Relaxed surfaces of Ag2Al2TeS3 (C2)

Miller indices refer to the conventional cell with roughly a = 12.1 Å, b = 5.9 Å, c = 6.0 Å, beta = 117.3°. A slab's termination, or an adsorbate's site, needn't be the most stable one. Unless it was free, the lattice is the bulk crystal's, which may come from another functional.

A (110) slab (6 Ag, 6 Al, 9 S and 3 Te atoms), relaxed in r2SCAN+rVV10 with the first 10 atoms held:
24
Lattice="6.0148 0 0 -2.7599 6.0416 0 0 0 28.7824" pbc="T T F"
Ag 1.712 4.646 11.459
Te 3.255 2.479 12.262
Al 1.594 0.585 12.843
S 0.07 4.835 13.457
Al -1.099 3.026 14.166
S 0.247 1.246 14.536
Ag 2.038 5.266 15.069
S 3.68 3.489 16.002
Ag 1.712 1.903 16.521
Te 0.495 5.777 17.323
Te 3.24 5.347 7.123
S 2.885 1.537 8.305
Al 2.04 3.567 8.423
Al -1.13 5.852 9.04
S 0.167 4.001 9.523
Ag 4.773 1.887 9.982
S 0.433 0.189 10.942
Al -1.193 3.908 17.916
S 0.047 2.119 18.553
Al 4.83 0.343 19.329
S 3.387 4.503 19.586
Ag 2.171 2.227 19.865
Ag -0.774 5.516 20.703
S 3.828 0.867 21.218

A (001) slab (6 Ag, 6 Al, 9 S and 3 Te atoms), relaxed in r2SCAN+rVV10 with the first 10 atoms held:
24
Lattice="5.7573 0 0 2.8786 5.9859 0 0 0 29.4705" pbc="T T F"
Ag 5.739 4.836 11.596
S 4.527 0.599 12.537
Al 3.134 2.307 13.042
S 4.308 4.16 13.597
Al 0.255 0.026 14.152
S 1.649 1.734 14.657
Ag 5.739 3.483 15.599
Te 7.478 5.546 16.266
Ag 2.861 1.624 16.933
S 4.527 3.373 17.875
S 7.351 3.898 7.265
S 4.299 1.501 8.078
Al 6.306 5.477 8.316
Al 3.093 3.28 8.776
S 4.41 5.073 9.394
Ag 5.532 0.889 10.184
Te 1.724 2.767 10.933
Al 3.147 5.08 18.355
S 1.392 0.986 18.909
Al 5.911 2.779 19.608
S 7.289 4.609 19.884
Ag 3.305 0.885 20.512
Ag 3.107 3.629 21.378
Te 5.171 2.197 22.028

A (11-1) slab (6 Ag, 6 Al, 9 S and 3 Te atoms), relaxed in r2SCAN+rVV10 with the first 8 atoms held:
24
Lattice="6.6421 0 0 -1.6478 6.6618 0 0 0 25.0847" pbc="T T F"
S 4.146 0.737 11.39
Ag 0.2 6.2 11.357
Al 4.273 2.981 11.695
S -0.226 3.694 11.805
S 3.113 3.65 13.517
Al 0.934 3.053 13.645
Ag 3.123 6.201 13.588
Te 0.742 0.476 13.728
S -0.01 4.309 6.969
S 3.977 0.47 7.62
Ag 4.758 2.89 7.709
Al 0.358 6.145 8.027
S 0.644 0.69 9.332
Ag 0.515 3.422 9.298
Al 3.484 6.639 9.486
Te 3.199 4.067 9.629
S -0.06 3.876 15.499
S 3.947 0.292 15.934
Ag 4.009 3.106 15.905
Al 0.199 6.106 15.85
Ag 1.232 2.553 17.209
Al 3.709 5.766 17.2
S 0.664 0.092 17.638
Te 3.327 3.664 18.508

A (20-1) slab (6 Ag, 6 Al, 9 S and 3 Te atoms), relaxed in r2SCAN+rVV10 with the first 8 atoms held:
24
Lattice="5.7573 0 0 2.8786 6.2297 0 0 0 28.7066" pbc="T T F"
Ag 5.739 3.635 12.329
S 4.308 1.571 12.781
Ag 2.861 5.737 13.234
S 7.406 3.73 14.313
Al 3.134 2.051 14.654
Te 1.721 0 15.345
Al 6.013 4.178 16.036
S 4.527 2.499 16.378
S 3.895 4.701 7.383
Ag 5.832 5.905 7.946
Ag 5.375 3.055 8.476
S 4.623 0.72 9.258
Al 3.204 5.181 9.432
Te 1.736 3.151 10.2
Al 3.111 1.075 10.927
S 4.515 5.625 11.253
Ag 5.728 0.454 17.469
S 7.135 4.664 17.93
Ag 3.212 2.928 18.529
S 1.76 0.864 19.261
Al 5.977 5.276 19.801
Al 5.652 1.196 20.397
Te 4.525 3.421 20.887
S 7.464 5.809 21.355

A (210) slab (12 Ag, 12 Al, 18 S and 6 Te atoms), relaxed in r2SCAN+rVV10 with the first 16 atoms held:
48
Lattice="6.0148 0 0 0.495 15.6666 0 0 0 24.5328" pbc="T T F"
Ag 2.038 1.953 11.104
S 3.502 4.038 11.253
S 3.325 7.783 11.391
Al 2.089 9.677 11.388
Ag 2.207 13.967 11.391
S 4.175 15.636 11.412
Al 2.156 5.842 11.477
Te 3.75 11.657 11.45
Ag 5.293 7.67 13.056
S 0.742 9.755 13.205
Ag 4.966 4.018 13.343
S 0.565 13.5 13.343
Al 5.344 15.394 13.34
Te 0.495 1.708 13.402
S 0.92 5.687 13.364
Al 5.411 11.559 13.429
S 3.648 8.415 6.973
S 3.34 11.952 7.339
Te 3.386 0.08 7.37
S 3.766 4.057 7.411
Ag 2.739 6.264 7.792
Al 2.626 9.955 8.024
Ag 2.103 2.462 8.196
Al 2.547 13.798 8.237
Ag 5.236 11.744 9.099
Ag 4.678 8.038 9.208
Al 4.787 3.973 9.33
S 0.657 13.898 9.364
Al 4.895 0.15 9.499
S 6.058 2.053 9.471
Te 0.505 5.96 9.455
S 0.927 9.85 9.451
S 3.953 15.391 15.145
S 3.335 3.511 15.297
Al 2.081 5.346 15.288
Te 3.611 7.505 15.309
S 4.202 11.497 15.33
Ag 2.145 9.917 15.373
Al 2.103 1.562 15.488
Ag 2.092 13.535 15.458
Ag 5.497 3.23 16.462
Al 5.758 7.429 16.607
Ag 5.99 15.323 16.679
Al 5.849 11.295 16.813
S 0.719 5.534 17.06
S 1.001 1.533 17.364
S 0.624 9.286 17.405
Te 1.06 13.105 17.969

A (30-1) slab (12 Ag, 12 Al, 18 S and 6 Te atoms), relaxed in r2SCAN+rVV10:
48
Lattice="5.7573 0 0 0 16.4232 0 0 0 24.5557" pbc="T T F"
Te 1.915 16.231 6.871
S 1.751 12.353 6.97
S 1.241 8.207 7.264
S 1.634 3.612 7.671
Ag 2.37 6.122 7.779
Ag 2.602 10.189 7.905
Al 2.693 14 7.933
Al 2.806 1.835 8.167
Ag 0.228 11.9 8.934
Al 0.331 8.088 9.231
Ag 0.406 15.955 9.181
S 4.718 1.759 9.253
Te 4.625 5.868 9.286
Al 0.224 3.704 9.425
S 4.367 14.056 9.409
S 4.557 9.785 9.512
Ag 2.916 1.572 11.065
S 1.609 7.979 11.143
S 1.431 3.606 11.337
Al 3.146 9.64 11.26
Te 1.735 11.841 11.304
Ag 2.895 5.762 11.442
Al 3.23 13.946 11.371
S 1.741 15.68 11.397
Ag 0.016 7.405 13.113
S 4.31 9.562 13.219
S 4.619 13.911 13.159
Al 0.351 15.645 13.185
Te 4.614 1.326 13.251
Al 0.267 3.528 13.296
S 4.488 5.188 13.413
Ag 0.037 11.595 13.491
S 1.678 3.382 15.043
Al 3.103 9.464 15.13
S 1.488 15.534 15.147
Al 3.209 5.08 15.325
Te 1.747 7.3 15.269
S 1.839 11.408 15.303
Ag 3.284 13.635 15.375
Ag 3.107 1.267 15.622
Al 5.685 11.332 16.389
Al 5.572 15.591 16.623
Ag 5.481 2.978 16.65
Ag 5.248 7.046 16.777
S 4.512 9.555 16.885
S 4.12 4.96 17.292
S 4.629 0.815 17.585
Te 4.793 13.36 17.684

A (310) slab (8 Ag, 8 Al, 12 S and 4 Te atoms), relaxed in r2SCAN+rVV10 with the first 11 atoms held:
32
Lattice="6.0148 0 0 -2.7599 10.1387 0 0 0 26.0786" pbc="T T F"
S 0.247 1.565 11.185
Al 4.916 3.293 11.753
S 0.07 5.214 12.042
Al -1.166 7.073 12.404
Te 0.495 9.004 12.846
Ag 1.712 1.144 13.233
S 3.68 2.778 13.575
Ag 2.038 4.783 13.654
S 3.502 6.8 14.202
Al 2.156 8.527 14.769
S 0.07 0.31 15.058
S 0.579 2.159 7.374
S 0.396 6.608 7.809
Ag 4.742 0.869 8.076
Ag -0.437 4.293 8.155
Al -0.645 7.927 9.113
S 0.042 10.041 9.076
Al 1.544 1.822 9.31
Te 3.286 3.758 9.747
Ag 1.43 5.843 9.948
S 3.679 7.571 10.513
Ag 2.13 9.625 10.691
Al 4.774 2.09 15.445
Te 0.293 4.201 15.843
Ag -1.115 6.654 16.424
S 1.015 8.1 16.649
S 3.322 1.806 17.123
Al 2.419 3.801 17.137
Ag -1.324 9.874 17.107
Al 2.672 7.6 18.072
S 3.365 5.455 18.218
Te -2.034 9.062 19.549

A (203) slab (14 Ag, 14 Al, 21 S and 7 Te atoms), relaxed in r2SCAN+rVV10 with the first 24 atoms held:
56
Lattice="5.7573 0 0 2.8786 21.4071 0 0 0 24.3715" pbc="T T F"
S 4.527 2.312 10.185
Al 3.134 4.092 10.248
S 4.308 6.025 10.324
Al 3.134 7.957 10.399
S 4.527 9.737 10.463
Ag 2.861 11.665 10.938
Te 4.599 13.83 11.07
Ag 2.861 15.994 11.202
S 4.527 17.923 11.677
Al 3.134 19.702 11.741
S 1.429 0.228 11.816
Al 6.013 2.16 11.892
S 1.649 3.94 11.955
Ag 5.739 5.868 12.431
Te 1.721 8.033 12.562
Ag 5.739 10.197 12.694
S 1.649 12.126 13.17
Al 6.013 13.905 13.233
S 7.187 15.838 13.309
Al 6.013 17.77 13.384
S 7.406 19.55 13.447
Ag 2.861 0.071 13.923
Te 4.599 2.236 14.055
Ag 2.861 4.4 14.187
S 4.314 17.63 7.162
S 4.518 13.953 7.258
S 4.575 21.404 7.276
Te 2.187 4.092 7.849
Al 3.49 15.733 7.948
Al 3.642 19.619 7.944
Ag 0.565 1.97 8.408
S 1.739 8.218 8.667
S 7.288 11.882 8.721
Ag 6.281 5.872 8.871
Al 6.006 13.741 8.891
S 7.308 15.636 9.009
Al 6.406 9.984 9.332
Ag 5.598 17.573 9.369
Ag 2.74 0.456 9.563
Te 7.446 19.664 9.579
S 4.488 6.305 14.646
Al 3.171 8.171 14.723
S 4.322 10.085 14.763
S 4.407 13.84 14.83
Ag 3.213 16.32 14.896
Al 3.06 12.008 14.996
Ag 3.516 19.883 15.153
Al 0.834 2.229 15.64
Al 6.44 6.1 15.645
Te 5.162 17.808 15.836
S 1.792 0.452 16.264
Ag 6.312 10.221 16.272
S 1.525 4.224 16.414
S 1.725 7.87 16.415
Ag 5.997 13.155 16.468
Te 2.302 11.935 17.47

A (101) slab (12 Ag, 12 Al, 18 S and 6 Te atoms), relaxed in r2SCAN+rVV10:
48
Lattice="5.7573 0 0 0 15.6814 0 0 0 25.0172" pbc="T T F"
Te 2.082 4.574 6.876
S 1.577 0.335 6.958
S 1.295 12.259 7.29
Ag 0.533 2.511 7.795
S 1.613 8.672 7.802
Al 0.648 14.331 7.852
Ag 0.405 6.28 8.045
Al 0.536 10.483 8.376
Ag 2.601 0.98 9.185
Al 3.027 4.668 9.24
S 4.347 10.417 9.422
Ag 2.646 12.355 9.447
S 4.426 2.847 9.492
Al 3.081 8.492 9.49
Te 4.446 14.498 9.479
S 4.264 6.591 9.591
S 1.583 4.654 11.038
Al 0.157 2.924 11.184
S 1.338 0.99 11.466
Ag 0.031 10.874 11.521
Al 0.127 14.778 11.62
Te 1.663 8.673 11.666
S 1.52 12.98 11.683
Ag 5.55 6.517 11.826
Ag 2.671 5.552 13.191
S 4.399 14.769 13.335
Te 4.542 3.396 13.351
Al 3.005 12.971 13.397
Ag 2.909 1.195 13.496
S 4.217 11.079 13.551
Al 3.036 9.144 13.834
S 4.462 7.414 13.979
S 1.385 5.477 15.426
Al 0.202 3.577 15.527
S 1.547 9.221 15.525
Te 1.567 13.251 15.538
S 1.469 1.651 15.596
Ag 5.525 15.395 15.57
Al 0.149 7.401 15.777
Ag 5.48 11.088 15.832
Al 3.414 1.586 16.642
Ag 3.283 5.789 16.972
S 4.491 3.397 17.215
Ag 3.412 9.557 17.222
Al 3.527 13.418 17.166
S 4.174 15.491 17.727
Te 4.961 7.495 18.141
S 4.456 11.734 18.059

A (001) slab (12 Ag, 12 Al, 18 S and 6 Te atoms), relaxed in r2SCAN+rVV10:
48
Lattice="5.7573 0 0 0 11.9719 0 0 0 30.412" pbc="T T F"
Te 1.981 11.906 6.817
Ag 0.362 1.332 8.344
S 4.714 9.934 8.657
S 1.587 3.774 8.848
Al 3.05 11.528 9.021
Ag 3.16 8.211 9.077
S 1.094 7.32 9.807
S 4.253 1.305 9.962
Al 0.496 5.206 10.05
Al 3.061 3.12 10.402
Al 0.169 9.376 10.423
S 1.76 10.865 10.897
S 4.274 4.991 10.969
Ag 0.042 0.554 11.834
Ag 2.683 6.918 11.813
Te 1.654 2.71 12.549
Te 4.554 8.819 12.566
Ag 5.726 4.806 13.103
Ag 2.755 10.869 13.245
S 4.499 0.607 14.13
S 1.576 6.586 14.136
Al 3.095 2.298 14.664
Al 0.201 8.302 14.673
S 4.271 4.175 15.146
S 1.393 10.131 15.266
Al 0.216 0.035 15.748
Al 3.08 6.004 15.739
S 1.62 1.727 16.282
S 4.455 7.72 16.276
Ag 5.633 3.437 17.167
Ag 2.847 9.5 17.309
Te 1.675 5.487 17.846
Te 4.533 11.596 17.863
Ag 2.92 1.78 18.578
Ag 5.561 7.388 18.599
S 1.395 9.315 19.443
S 4.639 3.441 19.515
Al 3.048 4.929 19.989
Al 0.182 11.185 20.009
S 1.375 1.029 20.45
Al 3.375 9.1 20.362
S 3.973 6.985 20.605
Ag 0.282 6.095 21.335
Al 0.171 2.778 21.391
S 4.465 10.531 21.564
S 1.835 4.372 21.755
Ag 3.241 1.002 22.068
Te 4.86 2.399 23.594

A (001) slab (8 Ag, 8 Al, 12 S and 4 Te atoms), relaxed in r2SCAN+rVV10 with the first 11 atoms held:
32
Lattice="5.7573 0 0 2.8786 5.9859 0 0 0 34.8078" pbc="T T F"
Al 0.255 0.026 14.152
S 1.649 1.734 14.657
Ag 5.739 3.483 15.599
Te 7.478 5.546 16.266
Ag 2.861 1.624 16.933
S 4.527 3.373 17.875
Al 3.134 5.08 18.38
S 1.429 0.947 18.935
Al 6.013 2.8 19.489
S 7.406 4.507 19.995
Ag 2.861 0.271 20.936
S 7.335 3.865 7.258
S 4.295 1.473 8.069
Al 6.298 5.45 8.309
Al 3.085 3.249 8.762
S 4.391 5.052 9.372
Ag 5.503 0.855 10.191
Te 1.724 2.724 10.922
Ag 5.772 4.807 11.536
S 4.512 0.598 12.548
Al 3.128 2.318 13.047
S 4.317 4.168 13.578
Te 4.604 2.333 21.594
Ag 2.872 4.408 22.257
S 1.66 0.133 23.262
Al 6.033 1.854 23.692
S 7.166 3.745 24.242
Al 5.94 5.531 24.977
S 4.429 1.384 25.235
Ag 3.313 3.645 25.858
Ag 0.264 0.406 26.715
Te 5.187 4.938 27.388
